Relaxed structures from a DFT study of interstitial H in amorphous In-Zn oxide (In:Zn = 2:1)

They can include metastable forms and reference structures, such as a clean host or a free molecule. Learned potentials proposed many of the starting structures, and made any amorphous part.

A periodic cell (HIn48O96Zn24, charge +1), relaxed in r2SCAN:
169
Lattice="13.0111 0 0 0 13.0111 0 0 0 13.0111" pbc="T T T"
O 4.968 6.224 0.115
O 8.241 6.464 0.239
In 12.127 8.119 0.153
Zn 1.654 6.371 0.344
In 1.922 9.65 0.254
O 7.886 2.799 0.393
O 5.612 8.96 0.382
O 4.166 3.543 0.468
In 11.919 4.101 0.693
O 11.082 2.021 0.772
In 2.063 12.81 0.826
In 2.08 3.088 0.931
O 12.756 6.072 0.958
Zn 5.979 2.977 1.144
O 2.724 7.93 1.138
O 6.729 11.32 1.171
O 10.701 11.186 1.257
O 0.075 12.644 1.318
Zn 6.615 0.182 1.419
In 6.457 7.156 1.385
O 3.129 11.115 1.395
Zn 4.998 10.425 1.485
O 0.338 9.416 1.585
In 9.325 9.554 1.606
O 10.105 4.485 1.831
O 6.406 4.87 1.833
O 2.243 5.066 1.807
O 10.801 8.066 1.767
In 9.28 2.4 1.895
In 9.518 6.467 1.971
O 2.42 1.407 2.105
In 4.266 5.308 2.091
O 0.22 3.325 2.298
O 8.314 0.596 2.489
In 12.359 1.349 2.533
O 8.039 7.926 2.594
Zn 9.639 12.266 2.553
O 5.878 1.574 2.658
Zn 1.588 8.272 2.737
In 12.419 10.994 2.671
Zn 0.519 5.282 2.802
O 4.994 7.111 2.927
In 3.97 1.812 3.416
O 5.049 10.352 3.417
O 9.026 10.572 3.414
Zn 2.995 11.163 3.404
O 11.297 12.603 3.504
O 10.613 2.157 3.59
O 8.172 3.376 3.722
Zn 6.571 4.574 3.707
O 4.609 3.91 3.807
O 0.695 6.94 3.821
In 7.058 10.521 3.843
O 1.052 11.697 3.934
O 2.53 9.329 4.047
O 9.915 6.282 4.062
In 10.159 4.119 4.178
In 7.348 1.461 4.335
O 12.062 9.478 4.255
O 3.707 12.856 4.26
In 4.566 8.53 4.414
In 11.675 7.398 4.463
Zn 8.182 7.455 4.644
O 12.929 1.419 4.708
O 12.149 4.718 4.652
O 2.577 2.28 4.917
O 6.785 12.29 5.01
O 6.992 5.849 5.134
O 6.804 8.818 5.125
In 10.836 0.673 5.212
In 0.718 3.34 5.173
In 1.696 0.371 5.271
In 0.979 10.176 5.406
Zn 10.6 9.975 5.516
O 2.161 4.799 5.619
O 6.32 2.636 5.84
In 1.75 6.749 5.759
O 8.844 1.171 5.877
In 3.988 3.757 5.871
O 3.883 7.228 5.889
O 9.73 8.224 5.924
In 4.696 11.975 5.854
O 10.037 11.656 6.198
O 4.61 9.979 6.302
O 2.424 11.638 6.309
O 9.764 3.908 6.366
In 7.629 4.303 6.413
O 12.51 6.93 6.396
Zn 5.678 6.575 6.655
O 1.555 8.616 6.665
In 8.106 12.308 6.722
In 11.577 5.041 6.791
O 12.326 10.211 6.838
Zn 6.374 9.375 6.966
O 13.003 3.651 7.166
O 11.222 0.788 7.311
O 1.31 0.942 7.34
O 5.136 4.828 7.323
O 3.938 2.33 7.425
O 5.669 12.869 7.483
Zn 12.826 8.452 7.633
In 3.431 8.688 7.625
O 7.673 6.086 7.737
In 9.339 7.317 7.748
In 5.88 1.949 7.882
In 9.454 2.061 7.947
O 7.371 10.681 7.947
In 11.42 11.733 7.936
O 5.432 8.06 8.066
In 12.687 1.944 8.265
O 7.604 3.211 8.321
In 2.038 12.156 8.261
O 10.757 5.962 8.438
O 2.615 6.788 8.546
O 8.369 0.324 8.57
Zn 2.731 2.068 8.817
Zn 3.89 5.307 8.759
O 2.545 10.191 9.012
H 0.111 5.443 9.064
O 0.149 12.015 9.171
In 6.364 12.153 9.337
O 10.938 2.593 9.4
In 7.086 4.989 9.452
O 9.475 8.421 9.483
O 12.932 8.585 9.527
Zn 8.411 10.021 9.476
O 10.305 11.034 9.523
O 2.887 0.291 9.785
O 0.991 2.306 9.819
O 5.859 1.166 9.974
O 3.438 3.763 10.024
O 0.095 5.512 10.031
Zn 5.428 7.863 10.013
O 5.321 5.912 10.079
Zn 9.363 12.559 10.231
In 1.751 7.335 10.338
Zn 11.086 9.124 10.386
In 0.539 10.405 10.417
In 10.907 5.587 10.45
O 8.704 5.709 10.621
Zn 3.586 10.383 10.641
O 6.969 8.762 10.691
O 7.776 11.49 10.721
In 1.489 4.054 10.818
O 3.674 8.436 10.918
Zn 1.076 0.678 10.964
O 5.079 11.495 11.007
O 9.153 1.08 11.33
O 6.688 3.838 11.26
In 4.295 0.495 11.368
In 7.234 1.778 11.504
In 11.017 1.987 11.527
In 8.652 7.707 11.479
O 12.261 0.321 11.55
O 10.842 7.372 11.611
In 4.563 4.718 11.701
O 2.469 5.73 11.681
O 1.994 11.101 11.793
O 10.586 4.12 11.942
O 12.019 10.106 11.878
O 0.958 8.104 12.098
In 6.831 10.34 12.219
O 2.505 1.11 12.323
In 8.405 4.566 12.441
O 0.561 3.391 12.528
Zn 4.13 7.863 12.699
O 8.676 9.399 12.71
O 5.787 1.011 12.813
Zn 11.771 11.9 12.769

A periodic cell (HIn48O96Zn24, charge +1), relaxed in HSE06:
169
Lattice="13.0111 0 0 0 13.0111 0 0 0 13.0111" pbc="T T T"
O 4.975 6.227 0.125
In 12.127 8.123 0.132
O 8.247 6.453 0.238
In 1.895 9.665 0.258
O 7.901 2.821 0.391
Zn 1.654 6.38 0.353
O 5.641 8.954 0.399
O 4.154 3.575 0.458
In 11.93 4.087 0.672
O 11.07 2.03 0.763
In 2.078 12.846 0.89
In 2.093 3.126 0.958
O 12.752 6.06 0.951
O 6.657 11.389 1.039
Zn 5.967 2.982 1.13
O 2.706 7.96 1.135
O 10.713 11.181 1.264
Zn 6.615 0.223 1.397
In 6.466 7.147 1.394
O 3.109 11.127 1.397
O 0.091 12.67 1.351
Zn 5.005 10.446 1.468
O 0.322 9.436 1.586
In 9.323 9.55 1.58
O 10.785 8.072 1.704
O 10.125 4.492 1.819
O 2.255 5.085 1.835
In 9.282 2.423 1.894
O 6.382 4.865 1.856
In 9.542 6.465 1.96
O 2.476 1.455 2.108
In 4.275 5.312 2.099
O 0.215 3.318 2.277
O 8.316 0.623 2.479
In 12.343 1.364 2.529
Zn 9.627 12.271 2.535
O 8.06 7.884 2.593
O 5.879 1.585 2.684
Zn 1.562 8.289 2.736
In 12.412 11.005 2.686
Zn 0.505 5.278 2.792
O 4.993 7.114 2.922
O 8.94 10.589 3.327
O 5.065 10.341 3.398
Zn 2.995 11.161 3.409
In 3.984 1.815 3.458
O 11.283 12.61 3.497
O 10.621 2.167 3.585
O 8.194 3.38 3.713
Zn 6.569 4.553 3.725
O 4.598 3.909 3.841
O 0.69 6.935 3.823
In 7.039 10.509 3.913
O 9.967 6.281 4.043
O 2.525 9.332 4.043
O 1.04 11.689 3.955
In 10.17 4.121 4.179
In 7.378 1.471 4.33
O 12.062 9.459 4.261
O 3.705 12.852 4.282
In 4.549 8.532 4.392
In 11.693 7.387 4.494
Zn 8.19 7.439 4.639
O 12.939 1.412 4.698
O 12.158 4.683 4.673
O 2.573 2.27 4.941
O 7.015 5.835 5.146
O 6.801 8.799 5.136
O 6.785 12.277 5.056
In 10.859 0.673 5.201
In 0.713 3.319 5.213
In 1.692 0.367 5.286
In 0.988 10.175 5.415
Zn 10.646 9.923 5.589
O 2.133 4.792 5.659
In 1.752 6.743 5.731
O 8.876 1.145 5.851
O 6.374 2.617 5.852
In 3.961 3.776 5.886
O 3.869 7.234 5.86
In 4.681 11.975 5.875
O 9.731 8.188 5.956
O 10.054 11.624 6.198
O 4.592 9.977 6.27
O 2.404 11.644 6.322
O 9.759 3.913 6.362
In 7.628 4.304 6.435
O 12.515 6.904 6.406
Zn 5.667 6.581 6.629
O 1.559 8.598 6.64
In 8.149 12.289 6.71
In 11.581 5.023 6.799
O 12.341 10.196 6.847
Zn 6.348 9.385 6.965
O 12.971 3.615 7.179
O 11.238 0.766 7.29
O 5.123 4.849 7.296
O 1.312 0.94 7.353
O 3.958 2.382 7.448
O 5.57 12.872 7.518
Zn 12.858 8.436 7.641
In 3.424 8.683 7.608
O 7.689 6.065 7.759
In 9.346 7.283 7.771
In 5.884 1.937 7.874
In 9.451 2.049 7.921
O 7.355 10.698 7.925
In 11.433 11.726 7.93
O 5.415 8.06 8.05
In 12.683 1.916 8.282
O 7.602 3.205 8.326
In 2.045 12.158 8.276
O 10.767 5.938 8.447
O 8.347 0.334 8.525
O 2.629 6.812 8.575
Zn 2.728 2.065 8.815
Zn 3.902 5.311 8.763
O 2.572 10.19 8.978
H 0.104 5.452 9.087
O 0.152 11.991 9.155
In 6.342 12.155 9.318
O 10.918 2.512 9.388
Zn 8.4 10.017 9.449
In 7.105 4.98 9.466
O 9.468 8.419 9.473
O 12.943 8.59 9.533
O 10.296 11.046 9.494
O 2.887 0.302 9.784
O 0.985 2.32 9.824
O 5.869 1.163 9.971
O 3.429 3.788 10.042
O 0.088 5.504 10.049
Zn 5.425 7.852 10.001
O 5.342 5.898 10.079
Zn 9.32 12.562 10.198
In 1.789 7.349 10.366
Zn 11.08 9.132 10.374
In 0.531 10.402 10.41
In 10.915 5.61 10.464
O 8.718 5.716 10.627
Zn 3.577 10.374 10.631
O 6.969 8.746 10.689
O 7.753 11.473 10.679
In 1.492 4.065 10.821
O 3.69 8.434 10.937
Zn 1.082 0.713 10.998
O 5.067 11.505 10.974
O 9.121 1.075 11.32
O 6.71 3.85 11.262
In 4.303 0.486 11.359
In 7.222 1.8 11.496
In 10.979 1.965 11.521
In 8.645 7.709 11.483
O 12.258 0.337 11.563
O 10.834 7.384 11.603
In 4.553 4.745 11.704
O 2.466 5.741 11.688
O 1.989 11.049 11.764
O 10.604 4.111 11.918
O 12.02 10.111 11.865
O 0.951 8.103 12.104
In 6.824 10.335 12.191
O 2.526 1.049 12.336
In 8.422 4.569 12.433
O 0.607 3.404 12.542
Zn 4.143 7.879 12.733
O 8.663 9.402 12.699
O 5.77 1.082 12.801
Zn 11.782 11.899 12.774

A periodic cell (HIn48O96Zn24, charge -1), relaxed in r2SCAN:
169
Lattice="13.0111 0 0 0 13.0111 0 0 0 13.0111" pbc="T T T"
O 4.941 6.221 0.14
In 12.113 8.109 0.201
In 1.897 9.629 0.244
Zn 1.648 6.359 0.346
O 8.211 6.533 0.277
O 5.612 8.981 0.361
O 7.869 2.744 0.46
O 4.177 3.549 0.505
In 11.922 4.068 0.689
In 2.015 12.802 0.724
O 11.04 2.009 0.847
In 2.068 3.128 0.936
O 12.742 6.06 0.996
Zn 6.002 3.02 1.192
O 2.714 7.937 1.154
O 3.106 11.127 1.344
O 10.681 11.142 1.297
O 6.801 11.281 1.304
O 0.067 12.586 1.343
Zn 6.661 0.191 1.407
In 6.448 7.164 1.382
Zn 4.969 10.455 1.421
O 9.939 4.542 1.489
O 0.325 9.408 1.614
In 9.295 9.528 1.618
O 10.776 8.059 1.806
O 6.439 4.907 1.853
O 2.215 5.099 1.856
O 2.466 1.384 1.996
In 9.282 2.494 2.021
In 4.259 5.309 2.114
In 9.488 6.462 2.058
O 0.246 3.264 2.255
O 8.338 0.617 2.514
In 12.351 1.334 2.505
Zn 9.629 12.274 2.522
O 5.9 1.571 2.649
O 8.015 7.951 2.626
In 12.4 10.965 2.734
Zn 0.454 5.354 2.827
Zn 1.596 8.289 2.752
O 4.977 7.128 2.918
O 4.975 10.398 3.348
In 3.967 1.785 3.356
Zn 3 11.195 3.358
O 9.04 10.558 3.476
O 11.272 12.626 3.483
O 10.671 2.279 3.669
Zn 6.616 4.587 3.725
In 6.997 10.619 3.697
O 8.219 3.411 3.759
O 4.659 3.876 3.758
O 0.705 7.052 3.932
O 1.053 11.685 3.926
O 2.554 9.35 4.044
O 9.893 6.227 4.121
O 3.726 12.861 4.224
In 7.335 1.483 4.35
O 12.254 4.889 4.414
In 4.59 8.579 4.395
O 11.969 9.484 4.383
O 12.949 1.41 4.649
In 10.248 4.135 4.569
In 11.67 7.325 4.598
Zn 8.043 7.483 4.669
O 2.571 2.257 4.855
In 0.668 3.384 5.035
O 6.693 8.927 5.008
O 6.76 12.287 4.985
In 10.848 0.691 5.191
O 6.936 5.87 5.167
Zn 10.167 9.956 5.165
In 1.7 0.38 5.253
O 2.241 4.753 5.332
In 1.047 10.177 5.402
In 1.948 6.706 5.672
O 8.834 1.076 5.8
In 4.01 3.7 5.815
O 6.276 2.622 5.854
O 3.958 7.263 5.886
O 9.336 8.335 5.907
In 4.691 11.992 5.859
O 10.064 11.557 6.208
O 4.591 9.995 6.328
O 2.504 11.678 6.279
O 9.542 3.751 6.487
In 7.519 4.322 6.509
O 1.526 8.522 6.619
Zn 5.712 6.601 6.728
O 11.769 7.275 6.716
In 8.128 12.277 6.695
O 12.749 3.562 6.928
Zn 6.397 9.381 6.901
O 12.837 10.566 7.077
O 11.199 0.769 7.258
O 1.256 0.906 7.303
O 5.114 4.827 7.268
H 1.135 6.012 7.307
O 3.911 2.326 7.41
O 5.718 12.874 7.468
In 9.605 7.166 7.624
In 3.433 8.698 7.639
Zn 12.829 8.672 7.619
In 12.523 5.451 7.726
O 7.742 6.083 7.795
In 5.844 1.94 7.92
In 9.439 2.111 7.923
O 7.381 10.668 7.924
In 11.414 11.765 7.916
O 5.474 8.096 8.061
In 12.658 1.949 8.2
In 1.928 12.101 8.209
O 7.52 3.185 8.42
O 8.411 0.312 8.539
O 10.646 5.595 8.546
O 2.829 6.88 8.678
Zn 2.724 2.021 8.81
Zn 3.961 5.284 8.786
O 2.493 10.177 9.004
In 6.395 12.133 9.318
O 10.94 2.407 9.419
O 9.54 8.331 9.412
Zn 8.432 9.909 9.391
O 0.164 12.181 9.371
O 12.927 8.608 9.537
O 10.34 11.005 9.502
O 2.98 0.226 9.646
In 7.21 4.999 9.551
O 0.987 2.3 9.757
O 0.113 5.539 9.926
O 5.875 1.134 9.989
O 3.432 3.764 10.024
Zn 5.401 7.846 10.004
O 5.391 5.889 10.097
Zn 9.353 12.534 10.197
In 1.655 7.258 10.325
Zn 11.072 9.11 10.389
In 0.512 10.423 10.425
In 11.007 5.58 10.55
Zn 3.57 10.371 10.612
O 6.991 8.707 10.675
O 7.806 11.401 10.665
Zn 0.982 0.613 10.843
In 1.433 4.087 10.751
O 8.773 5.66 10.772
O 3.673 8.451 10.947
O 5.102 11.439 10.989
In 4.279 0.439 11.313
O 9.103 1.004 11.373
O 6.706 3.853 11.36
In 7.213 1.794 11.546
In 10.961 1.928 11.545
In 8.671 7.682 11.478
O 12.233 0.321 11.676
In 4.566 4.711 11.708
O 2.475 5.707 11.7
O 10.853 7.388 11.656
O 1.984 11.079 11.792
O 10.665 4.028 11.915
O 12.012 10.09 11.904
O 0.935 8.057 12.125
O 2.457 1.041 12.184
In 6.842 10.301 12.179
O 0.588 3.418 12.513
In 8.492 4.562 12.619
Zn 4.114 7.856 12.699
O 8.686 9.406 12.703
O 5.777 0.894 12.793
Zn 11.754 11.862 12.814

A periodic cell (HIn48O96Zn24, charge -1), relaxed in HSE06:
169
Lattice="13.0111 0 0 0 13.0111 0 0 0 13.0111" pbc="T T T"
O 4.935 6.222 0.15
In 12.11 8.111 0.18
O 8.2 6.526 0.272
In 1.875 9.636 0.262
O 7.871 2.763 0.446
Zn 1.639 6.358 0.372
O 5.636 8.964 0.372
O 4.151 3.579 0.492
In 11.929 4.056 0.652
O 11.021 2.009 0.831
In 2.031 12.829 0.793
In 2.067 3.16 0.961
O 12.729 6.046 0.999
O 6.747 11.345 1.114
Zn 5.976 3.005 1.159
O 2.686 7.955 1.169
O 10.679 11.145 1.311
Zn 6.657 0.223 1.376
O 9.939 4.547 1.435
In 6.449 7.151 1.386
Zn 4.996 10.473 1.403
O 3.102 11.134 1.351
O 0.077 12.612 1.368
O 0.306 9.427 1.616
In 9.293 9.528 1.601
O 10.755 8.064 1.742
O 6.406 4.892 1.861
O 2.215 5.108 1.899
O 2.509 1.427 2.005
In 9.276 2.508 1.998
In 9.513 6.457 2.029
In 4.26 5.303 2.119
O 0.225 3.25 2.2
O 8.334 0.632 2.498
In 12.33 1.354 2.501
Zn 9.617 12.278 2.523
O 8.034 7.915 2.625
O 5.897 1.571 2.668
In 12.399 10.983 2.74
Zn 0.415 5.328 2.847
Zn 1.544 8.292 2.77
O 4.98 7.117 2.919
O 5.033 10.358 3.326
In 3.978 1.78 3.394
O 8.992 10.552 3.444
Zn 3.014 11.184 3.361
O 11.262 12.628 3.489
O 10.665 2.272 3.647
O 8.239 3.41 3.738
Zn 6.612 4.559 3.726
O 4.646 3.866 3.785
In 6.998 10.562 3.826
O 1.049 11.68 3.943
O 0.656 7.046 3.96
O 2.554 9.354 4.033
O 9.971 6.182 4.065
O 3.734 12.84 4.233
In 7.36 1.498 4.334
O 12.293 4.792 4.443
In 4.573 8.564 4.378
O 11.953 9.489 4.355
O 12.955 1.415 4.643
In 10.275 4.116 4.563
Zn 8.056 7.447 4.654
In 11.631 7.366 4.651
O 2.584 2.233 4.892
O 6.752 12.256 5.033
In 0.69 3.358 5.124
O 6.69 8.867 5.061
In 10.861 0.707 5.178
O 6.958 5.843 5.17
Zn 10.179 9.963 5.154
In 1.689 0.371 5.26
O 2.243 4.738 5.396
In 1.066 10.188 5.415
In 1.925 6.694 5.669
O 8.85 1.046 5.757
In 4.015 3.705 5.836
O 9.436 8.253 5.833
O 6.318 2.61 5.863
O 3.93 7.265 5.865
In 4.674 11.994 5.883
O 10.04 11.525 6.226
O 4.57 9.992 6.298
O 2.491 11.692 6.296
O 9.54 3.721 6.465
In 7.53 4.323 6.522
O 1.531 8.522 6.6
Zn 5.691 6.604 6.688
O 11.792 7.255 6.747
In 8.141 12.281 6.696
Zn 6.352 9.395 6.933
O 12.782 3.553 7.002
O 12.794 10.536 7.034
O 11.211 0.751 7.233
O 1.253 0.903 7.304
O 5.119 4.845 7.259
H 1.147 6.036 7.334
O 3.944 2.367 7.443
O 5.652 12.873 7.496
In 9.629 7.154 7.626
In 3.418 8.694 7.629
Zn 12.856 8.668 7.631
In 12.549 5.445 7.759
O 7.782 6.071 7.799
In 5.866 1.929 7.917
In 9.445 2.112 7.909
O 7.364 10.685 7.915
In 11.42 11.754 7.898
O 5.444 8.086 8.054
In 12.66 1.914 8.224
In 1.958 12.128 8.232
O 7.525 3.195 8.42
O 8.388 0.344 8.499
O 10.667 5.591 8.554
O 2.821 6.9 8.698
Zn 2.741 2.051 8.832
Zn 3.969 5.304 8.786
O 2.531 10.196 8.971
In 6.364 12.129 9.314
O 0.172 12.167 9.346
O 10.928 2.34 9.406
O 9.544 8.342 9.382
Zn 8.43 9.919 9.379
O 12.949 8.632 9.549
O 10.337 11.03 9.48
In 7.222 5.007 9.551
O 2.982 0.257 9.658
O 0.988 2.314 9.766
O 0.114 5.55 9.944
O 5.882 1.13 9.985
O 3.42 3.8 10.039
Zn 5.4 7.844 10.007
O 5.407 5.885 10.098
Zn 9.316 12.549 10.16
In 1.676 7.272 10.355
Zn 11.074 9.114 10.374
In 0.5 10.441 10.431
In 11.009 5.595 10.552
Zn 3.56 10.359 10.617
O 7.785 11.4 10.633
O 7.001 8.705 10.673
In 1.432 4.106 10.754
O 8.779 5.672 10.776
Zn 0.989 0.64 10.875
O 3.684 8.446 10.968
O 5.087 11.456 10.971
In 4.286 0.439 11.317
O 6.72 3.869 11.349
O 9.075 1.017 11.351
In 7.202 1.822 11.527
In 10.933 1.912 11.536
In 8.665 7.684 11.483
O 10.846 7.398 11.638
O 12.224 0.329 11.674
In 4.554 4.74 11.711
O 2.466 5.724 11.714
O 1.98 11.029 11.781
O 10.687 4.017 11.878
O 12.007 10.098 11.895
O 0.926 8.06 12.139
O 2.469 0.974 12.206
In 6.849 10.308 12.169
O 0.625 3.431 12.512
In 8.495 4.568 12.607
Zn 4.114 7.869 12.738
O 8.684 9.404 12.698
O 5.748 0.998 12.785
Zn 11.756 11.865 12.822

A periodic cell (HIn48O96Zn24, charge -1), relaxed in r2SCAN:
169
Lattice="13.0111 0 0 0 13.0111 0 0 0 13.0111" pbc="T T T"
O 4.95 6.219 0.122
In 1.804 9.623 0.147
In 12.085 8.096 0.186
Zn 1.643 6.357 0.327
O 8.201 6.473 0.255
O 7.911 2.718 0.384
O 4.182 3.539 0.449
O 5.622 8.938 0.404
In 11.945 4.011 0.561
O 11.078 1.898 0.725
In 2.055 12.781 0.822
In 2.097 3.058 0.852
O 12.721 5.986 0.967
Zn 6.01 2.964 1.086
O 2.708 7.975 1.113
O 6.701 11.342 1.165
O 3.094 11.07 1.329
Zn 6.655 0.206 1.419
O 9.959 4.47 1.357
In 6.463 7.132 1.384
Zn 4.961 10.425 1.432
O 10.664 11.132 1.385
O 0.08 12.585 1.363
O 0.332 9.391 1.611
In 9.29 9.493 1.65
O 10.751 8.015 1.741
O 6.406 4.831 1.846
O 2.234 5.04 1.795
In 9.311 2.439 1.923
In 9.529 6.384 1.985
O 2.447 1.389 2.091
O 0.24 3.217 2.097
In 4.268 5.275 2.078
O 8.345 0.604 2.495
In 12.412 1.317 2.486
O 8.058 7.844 2.635
Zn 9.613 12.237 2.636
O 5.905 1.601 2.661
Zn 1.593 8.252 2.724
Zn 0.461 5.234 2.761
In 12.407 10.9 2.763
O 4.991 7.081 2.911
In 3.988 1.854 3.394
O 5.03 10.337 3.355
O 8.993 10.531 3.449
Zn 3.019 11.156 3.356
O 10.708 2.225 3.55
O 11.306 12.567 3.536
O 8.271 3.38 3.694
Zn 6.632 4.549 3.721
In 7.02 10.511 3.834
O 4.622 3.945 3.857
O 0.818 6.908 3.869
O 1.085 11.676 3.9
O 9.991 6.075 4
O 2.56 9.316 4.026
O 3.727 12.888 4.219
In 7.382 1.477 4.326
O 12.08 9.302 4.268
O 12.321 4.734 4.389
In 4.579 8.51 4.374
In 10.278 4.045 4.505
O 12.995 1.425 4.635
In 11.753 7.145 4.621
Zn 8.229 7.39 4.656
O 2.58 2.37 4.871
O 6.737 12.253 5.002
In 10.903 0.753 5.136
O 6.834 8.773 5.075
In 1.752 0.396 5.21
In 0.71 3.373 5.219
O 7.027 5.821 5.161
In 1.081 10.17 5.392
Zn 10.601 9.815 5.452
O 8.882 0.977 5.74
In 1.847 6.766 5.779
O 9.822 7.994 5.788
In 4.688 11.969 5.841
O 6.393 2.61 5.86
In 3.984 3.768 5.918
O 3.935 7.196 5.866
O 2.087 4.758 6.111
O 4.65 9.939 6.157
O 9.882 11.301 6.349
O 2.489 11.675 6.255
O 9.619 3.649 6.443
In 7.623 4.311 6.515
O 12.747 6.827 6.515
Zn 5.749 6.581 6.668
O 1.607 8.657 6.728
O 12.473 10.345 6.72
In 8.073 12.24 6.709
Zn 6.391 9.335 6.878
O 12.661 3.36 7.027
O 11.235 0.672 7.167
O 1.493 1.011 7.266
O 5.186 4.839 7.323
O 4.021 2.305 7.418
O 5.687 12.851 7.478
In 3.514 8.748 7.605
Zn 12.835 8.638 7.699
In 12.513 5.215 7.768
O 7.783 6.114 7.79
In 9.592 7.253 7.775
In 11.373 11.665 7.821
In 5.949 1.92 7.903
In 9.519 2.035 7.893
H 11.202 8.336 8.031
O 7.257 10.639 7.96
O 5.491 8.053 8.058
In 2.173 12.21 8.239
In 12.754 1.651 8.251
O 7.613 3.179 8.422
O 8.466 0.272 8.514
O 10.627 5.589 8.485
O 2.708 6.897 8.599
Zn 3.928 5.368 8.749
Zn 2.79 2.148 8.811
O 3.188 10.47 8.8
O 0.195 12.295 8.944
In 6.243 12.062 9.345
O 11.015 2.188 9.407
In 7.179 5.01 9.519
Zn 8.039 9.727 9.466
O 9.375 8.405 9.579
O 0.137 8.994 9.633
O 1.012 2.385 9.737
O 10.745 11.088 9.703
O 2.92 0.386 9.827
O 0.103 5.596 9.803
O 5.911 1.104 9.982
O 3.434 3.814 9.976
Zn 5.301 7.862 10.019
O 5.367 5.914 10.085
Zn 9.35 12.396 10.142
In 1.651 7.458 10.305
Zn 11.153 9.025 10.299
In 10.978 5.564 10.504
In 13.001 11.03 10.562
O 7.757 11.353 10.616
In 1.441 4.204 10.689
O 8.769 5.673 10.733
Zn 3.451 10.458 10.683
O 6.862 8.688 10.765
Zn 1.173 0.894 11.01
O 3.586 8.51 10.965
O 5.055 11.495 11.115
O 6.722 3.831 11.3
In 4.338 0.521 11.401
O 9.146 0.871 11.366
In 7.298 1.771 11.482
In 11.012 1.782 11.501
In 8.651 7.686 11.531
O 12.413 0.126 11.572
O 2.488 5.769 11.646
O 10.878 7.375 11.579
In 4.557 4.733 11.681
O 1.839 11.146 11.741
O 10.688 3.943 11.788
O 11.93 10.075 12.076
O 0.887 7.949 12.176
In 6.808 10.339 12.238
O 2.557 1.142 12.385
O 0.62 3.354 12.39
In 8.523 4.525 12.539
Zn 4.112 7.869 12.715
O 8.633 9.393 12.748
O 5.821 1.043 12.819
Zn 11.74 11.877 12.984
